Relaxed structures: Rh(111) on VN(110) (rock salt structure)

The metal film is strained to fit the substrate, and the learned potential PET-MAD placed it. DFT then relaxed the substrate's upper half and the film's two nearest planes, with the rest of the film rigid.

The substrate's slab alone (42 N and 42 V atoms), relaxed in r2SCAN+rVV10:
84
Lattice="-5.788 4.0927 0 -8.682 -8.1855 0 0 0 26.8281" pbc="T T F"
N -13.018 -4.092 5.5
N -10.124 -4.092 5.5
N -7.23 -4.091 5.5
N -10.124 0.001 5.5
N -7.23 0.001 5.5
N -4.336 0.001 5.5
N -1.442 0.001 5.5
V -10.125 -6.138 5.753
V -7.231 -6.138 5.753
V -10.125 -2.046 5.753
V -7.231 -2.046 5.753
V -4.337 -2.046 5.753
V -7.231 2.047 5.753
V -4.337 2.047 5.753
V -14.462 -4.096 6.801
V -11.568 -4.096 6.801
V -8.674 -4.096 6.801
V -5.78 -4.096 6.801
V -8.674 -0.004 6.801
V -5.78 -0.004 6.801
V -2.886 -0.004 6.801
N -8.679 -6.143 6.971
N -11.573 -2.05 6.971
N -8.679 -2.05 6.971
N -5.785 -2.05 6.971
N -2.891 -2.05 6.971
N -5.785 2.043 6.971
N -2.891 2.043 6.971
V -10.129 -6.139 8.432
V -7.235 -6.139 8.432
N -13.023 -4.093 8.432
N -10.129 -4.093 8.432
N -7.235 -4.093 8.432
N -4.341 -4.093 8.432
V -10.129 -2.046 8.432
V -7.235 -2.046 8.432
V -4.341 -2.046 8.432
N -7.235 0 8.432
N -4.341 0 8.432
N -1.447 0 8.432
V -7.235 2.046 8.432
V -4.341 2.046 8.432
V -8.678 -8.079 9.803
V -8.667 -4.198 9.808
V -5.792 -4.082 9.799
V -11.584 -3.972 9.8
V -5.784 -0.13 9.794
V -2.894 -0.124 9.802
V -8.697 0.12 9.797
N -11.556 -6.139 9.866
N -8.675 -6.14 9.924
N -5.784 -2.088 9.918
N -11.581 -2 9.914
N -8.685 -2.04 9.854
N -2.902 -2.047 9.929
N -5.809 2.04 9.871
N -10.134 -4.077 11.3
N -7.258 -4.141 11.33
N -4.325 -4.053 11.329
N -13.022 -4.044 11.315
N -7.234 -0.014 11.297
N -4.338 -0.025 11.308
N -1.444 -0.001 11.307
V -7.334 -2.084 11.429
V -10.037 -2.013 11.448
V -4.336 2.059 11.378
V -10.215 -6.126 11.482
V -7.148 2.035 11.504
V -7.259 -6.145 11.708
V -4.316 -2.033 11.671
V -11.566 -4.203 12.539
V -5.79 -4.029 12.53
V -5.795 0.02 12.534
V -2.883 0.198 12.539
V -5.791 3.861 12.547
V -8.719 -3.891 12.561
V -8.655 -0.176 12.559
N -8.728 -6.139 12.736
N -2.851 -2.047 12.733
N -11.535 -2.034 12.776
N -5.832 -2.029 12.815
N -11.605 -6.107 12.895
N -5.748 1.957 12.881
N -8.683 -2.033 12.962

The substrate's slab alone (42 N and 42 V atoms), relaxed in r2SCAN+rVV10:
84
Lattice="-5.788 4.0927 0 -8.682 -8.1855 0 0 0 26.8281" pbc="T T F"
N -13.018 -4.092 5.5
N -10.124 -4.092 5.5
N -7.23 -4.091 5.5
N -10.124 0.001 5.5
N -7.23 0.001 5.5
N -4.336 0.001 5.5
N -1.442 0.001 5.5
V -10.125 -6.138 5.753
V -7.231 -6.138 5.753
V -10.125 -2.046 5.753
V -7.231 -2.046 5.753
V -4.337 -2.046 5.753
V -7.231 2.047 5.753
V -4.337 2.047 5.753
V -14.462 -4.096 6.801
V -11.568 -4.096 6.801
V -8.674 -4.096 6.801
V -5.78 -4.096 6.801
V -8.674 -0.004 6.801
V -5.78 -0.004 6.801
V -2.886 -0.004 6.801
N -8.679 -6.143 6.971
N -11.573 -2.05 6.971
N -8.679 -2.05 6.971
N -5.785 -2.05 6.971
N -2.891 -2.05 6.971
N -5.785 2.043 6.971
N -2.891 2.043 6.971
V -10.129 -6.139 8.432
V -7.235 -6.139 8.432
N -13.023 -4.093 8.432
N -10.129 -4.093 8.432
N -7.235 -4.093 8.432
N -4.341 -4.093 8.432
V -10.129 -2.046 8.432
V -7.235 -2.046 8.432
V -4.341 -2.046 8.432
N -7.235 0 8.432
N -4.341 0 8.432
N -1.447 0 8.432
V -7.235 2.046 8.432
V -4.341 2.046 8.432
V -11.575 -4.099 9.808
V -8.68 -4.099 9.808
V -5.788 -4.099 9.808
V -8.679 -0.006 9.808
V -5.789 -0.006 9.808
V -2.891 -0.006 9.808
V -5.788 4.086 9.808
N -8.683 -6.144 9.898
N -11.577 -2.051 9.898
N -8.683 -2.051 9.898
N -5.789 -2.051 9.898
N -2.895 -2.051 9.898
N -5.789 2.042 9.898
N -2.895 2.042 9.898
N -13.025 -4.097 11.312
N -10.131 -4.097 11.313
N -7.237 -4.097 11.313
N -10.131 -0.004 11.312
N -7.237 -0.004 11.314
N -4.343 -0.004 11.311
N -1.449 -0.004 11.314
V -10.135 -6.143 11.513
V -7.24 -6.143 11.513
V -10.135 -2.05 11.513
V -4.346 -2.05 11.513
V -7.24 -2.05 11.513
V -7.241 2.043 11.513
V -4.346 2.043 11.513
V -11.58 -4.096 12.534
V -8.686 -4.096 12.534
V -5.791 -4.096 12.534
V -8.686 -0.003 12.534
V -5.791 -0.003 12.534
V -2.898 -0.003 12.534
V -0.003 -0.003 12.534
N -8.686 -6.142 12.807
N -11.58 -2.049 12.807
N -8.686 -2.049 12.807
N -5.792 -2.049 12.807
N -2.898 -2.049 12.807
N -5.792 2.044 12.807
N -2.898 2.044 12.807

The strained film alone (52 Rh atoms), relaxed in r2SCAN+rVV10:
52
Lattice="-5.788 4.0927 0 -8.682 -8.1855 0 0 0 26.8281" pbc="T T F"
Rh -9.574 -6.615 14.992
Rh -6.902 -6.3 14.993
Rh -11.132 -4.411 14.992
Rh -8.461 -4.096 14.992
Rh -5.789 -3.781 14.992
Rh -10.019 -1.892 14.992
Rh -7.348 -1.577 14.992
Rh -4.676 -1.262 14.992
Rh -2.005 -0.948 14.992
Rh -8.906 0.626 14.992
Rh -6.235 0.941 14.992
Rh -3.563 1.256 14.992
Rh -5.122 3.46 14.992
Rh -8.15 -7.257 17.133
Rh -12.38 -5.368 17.133
Rh -9.708 -5.053 17.133
Rh -7.037 -4.738 17.133
Rh -11.267 -2.849 17.133
Rh -8.595 -2.535 17.133
Rh -5.924 -2.22 17.133
Rh -3.252 -1.905 17.133
Rh -10.153 -0.331 17.133
Rh -7.482 -0.016 17.133
Rh -4.811 0.299 17.133
Rh -2.139 0.614 17.133
Rh -6.369 2.503 17.133
Rh -10.958 -6.007 19.258
Rh -8.286 -5.692 19.258
Rh -12.516 -3.803 19.258
Rh -9.845 -3.489 19.258
Rh -7.173 -3.174 19.258
Rh -4.502 -2.859 19.258
Rh -11.403 -1.285 19.258
Rh -8.732 -0.97 19.258
Rh -6.06 -0.655 19.258
Rh -3.389 -0.34 19.258
Rh -0.717 -0.025 19.258
Rh -7.618 1.549 19.258
Rh -4.947 1.864 19.258
Rh -9.548 -6.637 21.445
Rh -6.877 -6.322 21.445
Rh -11.106 -4.433 21.445
Rh -8.435 -4.118 21.445
Rh -5.763 -3.803 21.445
Rh -9.993 -1.914 21.445
Rh -7.322 -1.599 21.445
Rh -4.65 -1.285 21.445
Rh -1.979 -0.97 21.445
Rh -8.88 0.604 21.445
Rh -6.209 0.919 21.445
Rh -3.537 1.234 21.445
Rh -5.096 3.438 21.445
